Relaxed point defects in LiTaO3 (R3c)

Each is one defect in a periodic cell, named by the atoms that it adds and removes. Nearby atoms may have rearranged, and its site needn't be the most stable one. Unless it was free, the lattice is the bulk crystal's, which may come from another functional.

Os in place of one Ta atom (Li16O48OsTa15, charge -3), loosely relaxed in r2SCAN:
80
Lattice="-5.1368 -8.8972 0 -10.2736 0 0 -5.1368 -2.9657 -9.2009" pbc="T T T"
Li -15.428 -11.833 -9.174
Li -17.95 -7.423 -9.179
Li -12.854 -7.434 -9.185
Li -5.14 -2.969 -9.043
Ta -17.975 -10.377 -8.512
Ta -12.867 -10.375 -8.496
Ta -15.391 -5.953 -8.504
Ta -10.274 -5.925 -8.472
O -14.535 -10.574 -7.532
O -9.253 -10.603 -7.506
O -17.318 -8.828 -7.516
O -12.183 -8.832 -7.529
O -14.404 -7.296 -7.514
O -9.301 -7.271 -7.512
O -11.929 -6.113 -7.521
O -6.813 -6.134 -7.525
O -14.837 -4.491 -7.496
O -9.596 -4.412 -7.517
O -11.821 -2.832 -7.53
O -6.755 -2.718 -7.514
Li -15.421 -8.907 -6.894
Li -10.279 -9.02 -6.831
Li -12.933 -4.398 -6.828
Li -7.596 -4.406 -6.838
Os -5.137 -2.97 -6.289
Ta -12.849 -7.421 -6.193
Ta -7.693 -7.414 -6.211
Ta -10.281 -2.963 -6.19
O -16.072 -10.332 -5.22
O -13.835 -8.762 -5.218
O -8.687 -8.719 -5.21
O -16.321 -7.605 -5.215
O -11.201 -7.592 -5.217
O -13.487 -5.912 -5.212
O -8.375 -5.9 -5.22
O -11.243 -4.312 -5.223
O -8.645 -3.154 -5.215
O -10.884 -10.285 -5.143
O -6.191 -4.26 -5.12
O -13.723 -3.221 -5.142
Li -5.123 -5.869 -4.587
Li -7.661 -1.532 -4.603
Li -2.629 -1.496 -4.593
Li -10.276 -5.939 -4.505
Ta -15.411 -8.891 -3.881
Ta -10.318 -8.943 -3.943
Ta -7.647 -4.48 -3.941
Ta -12.859 -4.375 -3.929
O -11.948 -9.082 -2.888
O -6.78 -9.085 -2.917
O -14.746 -7.384 -2.912
O -9.61 -7.359 -2.926
O -11.839 -5.791 -2.933
O -6.699 -5.811 -2.891
O -4.209 -4.679 -2.897
O -9.37 -4.633 -2.922
O -12.16 -2.899 -2.889
O -7.089 -2.917 -2.882
O -9.298 -1.324 -2.904
O -4.122 -1.316 -2.894
Li -12.809 -7.382 -2.256
Li -7.749 -7.404 -2.251
Li -5.14 -2.97 -2.33
Li -10.266 -3.002 -2.25
Ta -10.271 -5.927 -1.663
Ta -5.148 -5.93 -1.587
Ta -7.691 -1.481 -1.61
Ta -2.572 -1.484 -1.586
O -13.497 -8.857 -0.612
O -8.366 -8.846 -0.627
O -11.254 -7.259 -0.632
O -6.126 -7.266 -0.617
O -13.765 -6.13 -0.614
O -8.617 -6.106 -0.641
O -10.944 -4.409 -0.634
O -5.783 -4.4 -0.615
O -8.703 -2.793 -0.598
O -3.568 -2.812 -0.613
O -11.203 -1.668 -0.612
O -6.054 -1.689 -0.609

Os in place of one Ta atom (Li16O48OsTa15, charge -1, atomic moments summing to 1.9 μB), loosely relaxed in r2SCAN:
80
Lattice="-5.1368 -8.8972 0 -10.2736 0 0 -5.1368 -2.9657 -9.2009" pbc="T T T"
Li -15.416 -11.849 -9.174
Li -17.964 -7.421 -9.167
Li -12.849 -7.414 -9.175
Li -5.122 -2.975 -9.131
Ta -17.97 -10.378 -8.495
Ta -12.839 -10.365 -8.484
Ta -15.404 -5.945 -8.491
Ta -10.271 -5.928 -8.477
O -14.49 -10.591 -7.524
O -9.316 -10.573 -7.53
O -17.322 -8.837 -7.517
O -12.186 -8.845 -7.521
O -14.404 -7.279 -7.523
O -9.285 -7.261 -7.514
O -11.925 -6.134 -7.525
O -6.803 -6.139 -7.529
O -14.8 -4.464 -7.484
O -9.618 -4.406 -7.517
O -11.832 -2.808 -7.524
O -6.699 -2.771 -7.483
Li -15.413 -8.905 -6.872
Li -12.869 -4.437 -6.861
Li -10.271 -8.943 -6.835
Li -7.655 -4.447 -6.848
Os -5.117 -2.95 -6.268
Ta -12.846 -7.413 -6.182
Ta -7.7 -7.416 -6.192
Ta -10.28 -2.965 -6.18
O -16.06 -10.328 -5.224
O -10.914 -10.298 -5.172
O -13.842 -8.747 -5.221
O -8.694 -8.723 -5.211
O -16.325 -7.614 -5.217
O -11.206 -7.606 -5.213
O -13.492 -5.89 -5.224
O -8.353 -5.884 -5.221
O -11.285 -4.292 -5.228
O -13.782 -3.178 -5.202
O -8.647 -3.169 -5.209
O -6.161 -4.253 -5.144
Li -7.732 -10.373 -4.583
Li -5.136 -5.903 -4.588
Li -7.695 -1.512 -4.576
Li -10.269 -5.933 -4.541
Ta -15.409 -8.891 -3.878
Ta -10.302 -8.945 -3.92
Ta -7.652 -4.457 -3.918
Ta -12.864 -4.42 -3.903
O -11.943 -9.094 -2.904
O -6.783 -9.101 -2.918
O -14.755 -7.372 -2.915
O -9.639 -7.369 -2.924
O -11.856 -5.757 -2.925
O -6.704 -5.794 -2.902
O -9.351 -4.651 -2.921
O -4.219 -4.666 -2.913
O -12.191 -2.911 -2.925
O -7.085 -2.919 -2.879
O -9.288 -1.322 -2.907
O -4.13 -1.316 -2.9
Li -12.828 -7.402 -2.259
Li -7.732 -7.421 -2.278
Li -10.265 -2.987 -2.27
Li -5.145 -2.967 -2.288
Ta -10.261 -5.931 -1.631
Ta -5.145 -5.935 -1.579
Ta -7.7 -1.48 -1.59
Ta -2.569 -1.484 -1.582
O -8.34 -8.857 -0.602
O -13.491 -8.848 -0.614
O -6.129 -7.271 -0.614
O -11.273 -7.25 -0.631
O -13.767 -6.134 -0.614
O -8.62 -6.146 -0.615
O -10.92 -4.413 -0.622
O -5.784 -4.405 -0.618
O -8.711 -2.793 -0.598
O -3.571 -2.814 -0.622
O -11.198 -1.688 -0.615
O -6.056 -1.689 -0.612

Os in place of one Ta atom (Li16O48OsTa15, charge +3), loosely relaxed in r2SCAN:
80
Lattice="-5.1368 -8.8972 0 -10.2736 0 0 -5.1368 -2.9657 -9.2009" pbc="T T T"
Li -7.783 -7.423 -9.14
Li -12.813 -7.343 -9.142
Li -10.22 -3.03 -9.146
Ta -17.917 -10.375 -8.518
Ta -12.863 -10.327 -8.513
Ta -15.437 -5.971 -8.51
Ta -10.274 -5.928 -8.491
O -14.473 -10.613 -7.52
O -17.355 -8.852 -7.517
O -12.175 -8.879 -7.48
O -14.405 -7.23 -7.508
O -9.246 -7.229 -7.522
O -11.917 -6.18 -7.53
O -6.767 -6.111 -7.479
O -9.664 -4.388 -7.529
O -11.883 -2.802 -7.466
O -9.354 -10.667 -7.434
O -14.821 -4.358 -7.441
O -6.645 -2.775 -7.427
Li -10.249 -8.805 -6.902
Li -12.772 -4.513 -6.895
Li -7.8 -4.475 -6.896
Li -15.41 -8.898 -6.809
Os -5.137 -2.958 -6.271
Ta -12.851 -7.421 -6.172
Ta -7.699 -7.415 -6.174
Ta -10.281 -2.955 -6.175
O -10.866 -10.472 -5.273
O -6.04 -4.189 -5.291
O -13.908 -3.155 -5.267
O -16.044 -10.329 -5.217
O -13.853 -8.737 -5.222
O -8.754 -8.748 -5.246
O -11.196 -7.656 -5.201
O -16.338 -7.633 -5.214
O -13.47 -5.852 -5.234
O -8.317 -5.863 -5.208
O -11.313 -4.276 -5.211
O -8.604 -3.208 -5.238
Li -10.276 -5.929 -4.691
Li -7.668 -10.312 -4.523
Li -15.368 -5.998 -4.523
Li -7.785 -1.49 -4.515
Ta -15.409 -8.894 -3.87
Ta -10.234 -8.816 -3.837
Ta -12.795 -4.508 -3.837
Ta -7.785 -4.452 -3.833
O -11.903 -9.128 -2.955
O -4.225 -4.656 -2.959
O -7.053 -2.916 -2.961
O -4.135 -1.326 -2.95
O -6.787 -9.123 -2.924
O -14.775 -7.355 -2.922
O -9.594 -7.348 -2.867
O -11.848 -5.805 -2.86
O -6.705 -5.753 -2.94
O -9.386 -4.632 -2.871
O -12.212 -2.923 -2.946
O -9.259 -1.318 -2.916
Li -12.894 -7.469 -2.311
Li -7.636 -7.442 -2.301
Li -5.139 -2.967 -2.279
Li -10.288 -2.895 -2.303
Ta -5.146 -5.912 -1.583
Ta -7.691 -1.485 -1.581
Ta -2.585 -1.496 -1.584
Ta -10.276 -5.925 -1.533
O -8.316 -8.856 -0.594
O -13.473 -8.842 -0.622
O -11.243 -7.278 -0.569
O -6.146 -7.252 -0.613
O -13.794 -6.162 -0.581
O -8.63 -6.099 -0.562
O -10.952 -4.416 -0.569
O -5.788 -4.393 -0.632
O -8.719 -2.778 -0.595
O -3.578 -2.818 -0.635
O -11.203 -1.695 -0.603
O -6.053 -1.69 -0.626
Li -15.407 -8.9 -0.196

Os in place of one Ta atom (Li16O48OsTa15, charge -2, atomic moments summing to 1 μB), loosely relaxed in r2SCAN:
80
Lattice="-5.1368 -8.8972 0 -10.2736 0 0 -5.1368 -2.9657 -9.2009" pbc="T T T"
Li -15.429 -11.837 -9.172
Li -17.956 -7.423 -9.177
Li -12.851 -7.43 -9.189
Li -5.13 -2.962 -9.075
Ta -17.973 -10.377 -8.502
Ta -12.851 -10.373 -8.49
Ta -15.402 -5.942 -8.495
Ta -10.272 -5.925 -8.476
O -14.512 -10.579 -7.524
O -9.268 -10.57 -7.519
O -17.314 -8.826 -7.519
O -12.191 -8.841 -7.525
O -14.407 -7.278 -7.518
O -9.292 -7.265 -7.514
O -11.925 -6.125 -7.521
O -6.809 -6.132 -7.522
O -14.827 -4.467 -7.474
O -9.604 -4.409 -7.517
O -11.82 -2.821 -7.531
O -6.731 -2.759 -7.526
Li -15.417 -8.907 -6.892
Li -10.276 -8.984 -6.842
Li -12.904 -4.4 -6.843
Li -7.621 -4.42 -6.831
Os -5.139 -2.946 -6.283
Ta -12.844 -7.415 -6.185
Ta -7.698 -7.415 -6.201
Ta -10.282 -2.967 -6.186
O -16.066 -10.331 -5.22
O -10.908 -10.294 -5.174
O -13.839 -8.753 -5.219
O -8.689 -8.725 -5.212
O -16.324 -7.61 -5.215
O -11.204 -7.605 -5.213
O -13.489 -5.904 -5.217
O -8.372 -5.901 -5.213
O -11.262 -4.306 -5.224
O -13.75 -3.211 -5.162
O -8.65 -3.162 -5.213
O -6.184 -4.268 -5.11
Li -5.125 -5.882 -4.581
Li -7.682 -1.533 -4.598
Li -2.615 -1.492 -4.609
Li -10.278 -5.937 -4.518
Ta -15.411 -8.891 -3.881
Ta -10.299 -8.947 -3.93
Ta -7.639 -4.474 -3.936
Ta -12.863 -4.392 -3.918
O -11.939 -9.09 -2.899
O -6.783 -9.095 -2.917
O -14.75 -7.379 -2.913
O -9.629 -7.374 -2.928
O -11.848 -5.773 -2.928
O -6.705 -5.808 -2.887
O -4.208 -4.677 -2.897
O -9.361 -4.643 -2.919
O -12.174 -2.908 -2.902
O -7.093 -2.917 -2.876
O -9.295 -1.32 -2.902
O -4.127 -1.325 -2.905
Li -12.815 -7.389 -2.262
Li -7.744 -7.413 -2.263
Li -10.261 -2.999 -2.265
Li -5.148 -2.976 -2.321
Ta -10.267 -5.924 -1.648
Ta -5.146 -5.935 -1.583
Ta -7.696 -1.479 -1.6
Ta -2.568 -1.482 -1.584
O -13.491 -8.849 -0.613
O -8.358 -8.849 -0.62
O -11.254 -7.252 -0.636
O -6.127 -7.268 -0.618
O -13.761 -6.132 -0.615
O -8.619 -6.128 -0.632
O -10.929 -4.405 -0.618
O -5.781 -4.404 -0.614
O -8.707 -2.786 -0.588
O -3.566 -2.811 -0.618
O -11.202 -1.676 -0.609
O -6.054 -1.69 -0.612

Os in place of one Ta atom (Li16O48OsTa15, charge +2, atomic moments summing to 0.9 μB), loosely relaxed in r2SCAN:
80
Lattice="-5.1368 -8.8972 0 -10.2736 0 0 -5.1368 -2.9657 -9.2009" pbc="T T T"
Li -12.821 -7.364 -9.152
Li -7.745 -7.424 -9.142
Li -10.245 -3 -9.146
Ta -17.956 -10.378 -8.489
Ta -12.846 -10.338 -8.504
Ta -15.425 -5.952 -8.49
Ta -10.264 -5.931 -8.482
O -14.463 -10.61 -7.517
O -9.359 -10.615 -7.456
O -17.34 -8.854 -7.513
O -12.175 -8.874 -7.488
O -14.399 -7.243 -7.51
O -9.255 -7.243 -7.513
O -11.913 -6.17 -7.525
O -6.781 -6.13 -7.505
O -14.81 -4.384 -7.463
O -9.645 -4.399 -7.515
O -11.86 -2.8 -7.484
O -6.632 -2.778 -7.428
Li -10.247 -8.85 -6.888
Li -12.796 -4.487 -6.901
Li -7.757 -4.466 -6.874
Li -15.406 -8.9 -6.829
Ta -12.849 -7.418 -6.176
Ta -7.691 -7.415 -6.175
Ta -10.274 -2.953 -6.177
Os -5.141 -2.962 -6.248
O -13.912 -3.144 -5.26
O -10.885 -10.436 -5.226
O -16.047 -10.329 -5.217
O -13.844 -8.739 -5.22
O -8.722 -8.738 -5.225
O -16.327 -7.627 -5.213
O -11.194 -7.644 -5.205
O -13.473 -5.854 -5.232
O -8.315 -5.863 -5.214
O -11.32 -4.271 -5.219
O -6.067 -4.227 -5.247
O -8.619 -3.196 -5.222
Li -10.263 -5.924 -4.664
Li -15.389 -5.956 -4.563
Li -7.675 -10.322 -4.535
Li -7.753 -1.496 -4.508
Ta -15.399 -8.888 -3.87
Ta -10.249 -8.849 -3.861
Ta -12.801 -4.507 -3.841
Ta -7.746 -4.441 -3.849
O -4.224 -4.651 -2.953
O -11.907 -9.124 -2.942
O -6.778 -9.118 -2.918
O -14.759 -7.357 -2.916
O -9.609 -7.368 -2.877
O -11.849 -5.8 -2.873
O -6.699 -5.761 -2.932
O -9.371 -4.654 -2.891
O -12.208 -2.926 -2.947
O -7.061 -2.92 -2.924
O -9.259 -1.318 -2.915
O -4.127 -1.329 -2.942
Li -12.867 -7.463 -2.272
Li -7.653 -7.434 -2.296
Li -5.139 -2.964 -2.281
Li -10.274 -2.929 -2.303
Ta -5.139 -5.916 -1.583
Ta -7.688 -1.485 -1.575
Ta -2.578 -1.495 -1.582
Ta -10.271 -5.935 -1.539
O -8.317 -8.863 -0.587
O -13.472 -8.84 -0.622
O -11.257 -7.266 -0.581
O -6.136 -7.26 -0.613
O -13.779 -6.148 -0.59
O -8.616 -6.121 -0.575
O -10.928 -4.417 -0.586
O -5.783 -4.401 -0.624
O -8.713 -2.784 -0.592
O -3.572 -2.821 -0.631
O -11.198 -1.699 -0.607
O -6.049 -1.691 -0.616
Li -15.394 -8.91 -0.138

Os in place of one Ta atom (Li38O114OsTa37, charge +1, atomic moments summing to 1.9 μB), loosely relaxed in r2SCAN:
190
Lattice="7.7052 10.3801 4.6005 12.842 -1.4829 -4.6005 -5.1368 11.8629 -4.6005" pbc="T T T"
O 8.317 8.966 -7.481
O 6.175 10.548 -7.481
O 8.627 11.641 -7.49
Li 5.125 8.889 -6.865
Li 10.285 8.88 -6.892
Li 7.719 13.36 -6.882
Ta 10.277 5.93 -6.181
Ta 2.566 10.377 -6.178
Os 7.7 10.385 -6.242
Ta 10.274 14.831 -6.181
O 12.195 3.017 -5.222
O 9.268 4.612 -5.219
O 6.789 5.72 -5.219
O 11.917 5.732 -5.218
O 4.516 7.471 -5.229
O 9.626 7.479 -5.241
O 1.568 9.054 -5.221
O 6.748 9.098 -5.212
O 11.804 9.075 -5.232
O -0.918 10.173 -5.219
O 4.223 10.166 -5.229
O 9.261 10.202 -5.24
O 7.055 11.82 -5.231
O 1.926 11.909 -5.22
O 12.196 11.917 -5.222
O 4.126 13.499 -5.22
O 9.255 13.497 -5.239
O 6.781 14.588 -5.228
O 11.917 14.619 -5.216
O 9.626 16.355 -5.22
O 11.838 17.949 -5.219
Li 10.276 2.975 -4.563
Li 2.579 7.413 -4.565
Li 7.719 7.41 -4.571
Li 12.842 7.425 -4.569
Li 5.109 11.848 -4.554
Li 0.004 11.861 -4.563
Li 10.278 11.891 -4.567
Li 7.701 16.304 -4.567
Li 12.837 16.308 -4.562
Ta 10.263 0.024 -3.899
Ta 7.706 4.447 -3.876
Ta 12.84 4.453 -3.879
Ta 0.007 8.9 -3.877
Ta 5.135 8.901 -3.876
Ta 10.278 8.866 -3.865
Ta -2.553 13.348 -3.888
Ta 2.564 13.345 -3.877
Ta 12.842 13.349 -3.878
Ta 7.715 13.362 -3.872
Ta 10.276 17.785 -3.874
Ta 15.394 17.777 -3.891
O 8.638 -0.217 -2.918
O 5.777 1.528 -2.921
O 10.93 1.52 -2.911
O 3.568 3.123 -2.918
O 8.712 3.116 -2.922
O 13.846 3.129 -2.924
O 6.057 4.237 -2.919
O 11.195 4.232 -2.919
O 3.213 5.978 -2.924
O 8.353 5.975 -2.92
O 13.483 5.979 -2.918
O 1.006 7.576 -2.92
O 6.147 7.574 -2.934
O 11.263 7.563 -2.917
O -1.646 8.687 -2.927
O 3.497 8.696 -2.922
O 8.615 8.689 -2.933
O 13.756 8.684 -2.926
O 0.641 10.429 -2.916
O 5.781 10.433 -2.925
O 10.904 10.427 -2.947
O 16.056 10.424 -2.916
O -1.578 12.016 -2.915
O 3.568 12.023 -2.921
O 8.708 12.005 -2.948
O 13.846 12.021 -2.917
O 0.913 13.137 -2.922
O 6.058 13.126 -2.94
O 11.193 13.136 -2.927
O 16.334 13.134 -2.92
O -1.927 14.875 -2.918
O 3.211 14.876 -2.917
O 8.358 14.862 -2.918
O 13.491 14.877 -2.92
O 1.004 16.475 -2.918
O 6.145 16.466 -2.924
O 11.279 16.467 -2.917
O 16.411 16.482 -2.917
O 3.491 17.587 -2.916
O 8.627 17.579 -2.92
O 13.757 17.592 -2.917
O 10.918 19.319 -2.92
Li 7.702 1.476 -2.262
Li 0.003 5.933 -2.263
Li 5.138 5.933 -2.266
Li 10.272 5.919 -2.254
Li 15.41 5.93 -2.262
Li 2.568 10.381 -2.259
Li 7.701 10.376 -2.274
Li 12.835 10.375 -2.271
Li 0 14.833 -2.261
Li 5.141 14.824 -2.268
Li 10.281 14.826 -2.257
Li 15.415 14.827 -2.261
Li 7.708 19.275 -2.263
Ta -0.002 2.971 -1.582
Ta 5.138 2.971 -1.581
Ta 10.263 2.962 -1.578
Ta 2.569 7.413 -1.577
Ta 7.702 7.414 -1.577
Ta 12.854 7.41 -1.569
Ta 17.977 7.407 -1.581
Ta 0 11.871 -1.579
Ta 5.137 11.865 -1.577
Ta 10.271 11.858 -1.583
Ta 15.4 11.862 -1.584
Ta 2.572 16.305 -1.582
Ta 7.702 16.32 -1.57
Ta 12.846 16.304 -1.575
Ta 5.144 20.761 -1.581
O 1.923 0.049 -0.622
O 4.132 1.641 -0.614
O 1.635 2.754 -0.606
O 6.781 2.757 -0.619
O 4.492 4.495 -0.619
O 9.632 4.489 -0.616
O 1.564 6.094 -0.621
O 6.699 6.09 -0.624
O 11.839 6.09 -0.62
O 4.216 7.208 -0.619
O 9.35 7.203 -0.62
O 14.491 7.207 -0.615
O 1.926 8.945 -0.622
O 7.06 8.944 -0.624
O 12.197 8.942 -0.624
O 17.348 8.936 -0.606
O 4.132 10.545 -0.62
O 9.268 10.537 -0.627
O 14.41 10.537 -0.618
O 19.549 10.532 -0.617
O 11.919 11.647 -0.631
O 1.638 11.655 -0.613
O 6.783 11.657 -0.622
O 17.06 11.655 -0.612
O 4.494 13.4 -0.627
O 9.63 13.388 -0.628
O 14.769 13.389 -0.62
O 1.565 14.99 -0.619
O 6.702 14.987 -0.622
O 11.84 14.987 -0.617
O 4.213 16.108 -0.615
O 9.351 16.102 -0.62
O 1.923 17.845 -0.614
O 7.059 17.842 -0.619
O 4.132 19.455 -0.604
O 1.65 20.563 -0.611
Li 7.704 4.45 0.039
Li 2.566 4.451 0.037
Li 5.137 8.9 0.036
Li 10.273 8.896 0.036
Li 15.417 8.894 0.042
Li 2.571 13.346 0.037
Li 7.707 13.345 0.036
Li 12.841 13.341 0.036
Li 5.137 17.801 0.039
Ta 5.136 5.932 0.721
Ta 10.275 5.931 0.724
Ta 2.568 10.378 0.723
Ta 7.706 10.379 0.719
Ta 12.841 10.378 0.721
Ta 5.138 14.828 0.721
Ta 10.273 14.827 0.722
O 3.489 5.722 1.681
O 5.784 7.459 1.684
O 10.918 7.457 1.684
O 3.569 9.059 1.687
O 8.711 9.058 1.68
O 13.847 9.057 1.679
O 6.059 10.167 1.679
O 11.194 10.172 1.678
O 8.347 11.909 1.68
O 6.137 13.504 1.683
O 8.627 14.618 1.68
O 5.779 16.36 1.682
Li 7.71 7.417 2.334
Li 5.14 11.856 2.33
Li 10.27 11.861 2.334
Li 7.714 10.384 4.567

Os in place of one Ta atom (Li38O114OsTa37, atomic moments summing to 2.9 μB), relaxed in r2SCAN:
190
Lattice="7.7052 10.3801 4.6005 12.842 -1.4829 -4.6005 -5.1368 11.8629 -4.6005" pbc="T T T"
Li 7.706 10.382 -9.176
O 8.335 8.934 -7.49
O 6.139 10.555 -7.489
O 8.638 11.646 -7.493
Li 5.146 8.893 -6.868
Li 10.27 8.901 -6.858
Li 7.703 13.331 -6.86
Ta 10.274 5.93 -6.182
Ta 2.566 10.379 -6.181
Os 7.705 10.379 -6.243
Ta 10.272 14.83 -6.181
O 12.197 3.014 -5.225
O 9.268 4.607 -5.225
O 6.784 5.723 -5.224
O 11.92 5.725 -5.222
O 4.504 7.465 -5.23
O 9.629 7.459 -5.227
O 1.563 9.054 -5.225
O 6.721 9.079 -5.213
O 11.831 9.063 -5.228
O -0.923 10.173 -5.221
O 4.213 10.176 -5.223
O 9.324 10.178 -5.215
O 1.924 11.911 -5.225
O 7.072 11.885 -5.218
O 12.198 11.912 -5.227
O 4.13 13.504 -5.226
O 9.272 13.504 -5.225
O 6.779 14.612 -5.225
O 11.92 14.621 -5.222
O 9.629 16.361 -5.226
O 11.836 17.953 -5.225
Li 10.275 2.97 -4.565
Li 2.577 7.417 -4.566
Li 7.717 7.421 -4.582
Li 12.838 7.42 -4.566
Li 5.139 11.85 -4.584
Li 0.004 11.861 -4.565
Li 10.265 11.869 -4.579
Li 7.704 16.305 -4.566
Li 12.838 16.311 -4.566
Ta 10.269 0.007 -3.879
Ta 12.846 4.449 -3.881
Ta 7.706 4.45 -3.881
Ta -0.002 8.893 -3.882
Ta 5.155 8.902 -3.892
Ta 10.26 8.91 -3.892
Ta -2.56 13.345 -3.879
Ta 2.569 13.345 -3.881
Ta 7.701 13.327 -3.891
Ta 12.84 13.346 -3.881
Ta 10.27 17.798 -3.882
Ta 15.405 17.787 -3.88
O 8.621 -0.208 -2.925
O 5.78 1.529 -2.92
O 10.92 1.532 -2.925
O 3.57 3.124 -2.919
O 8.707 3.123 -2.924
O 13.843 3.122 -2.922
O 6.056 4.238 -2.923
O 11.195 4.239 -2.925
O 3.215 5.978 -2.924
O 8.352 5.975 -2.921
O 13.485 5.979 -2.924
O 1.004 7.574 -2.923
O 6.144 7.57 -2.928
O 11.27 7.582 -2.924
O -1.65 8.688 -2.924
O 3.498 8.688 -2.926
O 8.624 8.685 -2.919
O 13.761 8.689 -2.925
O 0.645 10.424 -2.924
O 5.78 10.428 -2.916
O 10.918 10.433 -2.929
O 16.055 10.426 -2.919
O -1.565 12.019 -2.924
O 3.567 12.022 -2.92
O 8.71 12.021 -2.916
O 13.845 12.022 -2.921
O 0.919 13.137 -2.926
O 6.051 13.133 -2.929
O 11.194 13.137 -2.923
O 16.331 13.134 -2.921
O -1.92 14.878 -2.925
O 3.213 14.877 -2.922
O 8.344 14.866 -2.925
O 13.488 14.876 -2.926
O 1.003 16.472 -2.919
O 6.138 16.469 -2.923
O 11.274 16.471 -2.924
O 16.412 16.467 -2.924
O 3.487 17.586 -2.92
O 8.624 17.582 -2.925
O 13.757 17.586 -2.927
O 10.919 19.324 -2.924
Li 7.704 1.483 -2.264
Li 0.003 5.931 -2.264
Li 5.138 5.932 -2.265
Li 10.276 5.934 -2.267
Li 15.409 5.933 -2.265
Li 2.571 10.376 -2.267
Li 7.706 10.377 -2.279
Li 12.84 10.38 -2.265
Li 0.003 14.829 -2.264
Li 5.138 14.826 -2.265
Li 10.27 14.827 -2.268
Li 15.411 14.825 -2.264
Li 7.705 19.273 -2.264
Ta -0.004 2.964 -1.579
Ta 5.136 2.967 -1.58
Ta 10.27 2.968 -1.581
Ta 2.573 7.42 -1.584
Ta 7.702 7.414 -1.581
Ta 12.833 7.417 -1.584
Ta 17.98 7.412 -1.579
Ta 0.003 11.864 -1.581
Ta 5.137 11.864 -1.581
Ta 10.272 11.861 -1.581
Ta 15.408 11.863 -1.579
Ta 2.568 16.31 -1.579
Ta 7.706 16.303 -1.584
Ta 12.84 16.307 -1.581
Ta 5.135 20.764 -1.579
O 1.919 0.047 -0.618
O 4.131 1.639 -0.617
O 1.639 2.753 -0.607
O 6.782 2.76 -0.621
O 4.492 4.496 -0.623
O 9.627 4.496 -0.622
O 1.567 6.094 -0.625
O 6.698 6.088 -0.623
O 11.834 6.089 -0.623
O 4.218 7.209 -0.619
O 9.349 7.206 -0.619
O 14.482 7.208 -0.622
O 1.924 8.947 -0.624
O 7.06 8.945 -0.622
O 12.195 8.947 -0.623
O 17.343 8.941 -0.611
O 4.13 10.541 -0.621
O 9.269 10.537 -0.62
O 14.406 10.538 -0.622
O 19.544 10.535 -0.618
O 1.647 11.658 -0.619
O 6.783 11.657 -0.618
O 11.921 11.655 -0.62
O 17.058 11.657 -0.614
O 4.491 13.396 -0.624
O 9.632 13.393 -0.622
O 14.765 13.393 -0.625
O 1.565 14.987 -0.624
O 6.699 14.983 -0.622
O 11.838 14.986 -0.622
O 4.214 16.106 -0.619
O 9.353 16.103 -0.621
O 1.922 17.844 -0.617
O 7.063 17.837 -0.626
O 4.13 19.445 -0.609
O 1.647 20.557 -0.615
Li 2.568 4.451 0.035
Li 7.705 4.451 0.038
Li 5.137 8.9 0.036
Li 10.273 8.897 0.037
Li 15.411 8.897 0.035
Li 2.571 13.348 0.038
Li 7.708 13.346 0.037
Li 12.843 13.345 0.037
Li 5.14 17.796 0.035
Ta 5.137 5.933 0.721
Ta 10.272 5.932 0.722
Ta 2.569 10.381 0.722
Ta 7.705 10.381 0.721
Ta 12.841 10.381 0.721
Ta 5.137 14.827 0.721
Ta 10.273 14.828 0.722
O 3.488 5.724 1.674
O 5.784 7.461 1.681
O 10.916 7.462 1.682
O 3.572 9.058 1.682
O 8.707 9.056 1.681
O 13.841 9.055 1.677
O 6.056 10.17 1.679
O 11.191 10.172 1.681
O 8.35 11.91 1.68
O 6.138 13.502 1.682
O 8.625 14.617 1.681
O 5.784 16.356 1.676
Li 7.707 7.414 2.339
Li 5.136 11.86 2.339
Li 10.273 11.864 2.339
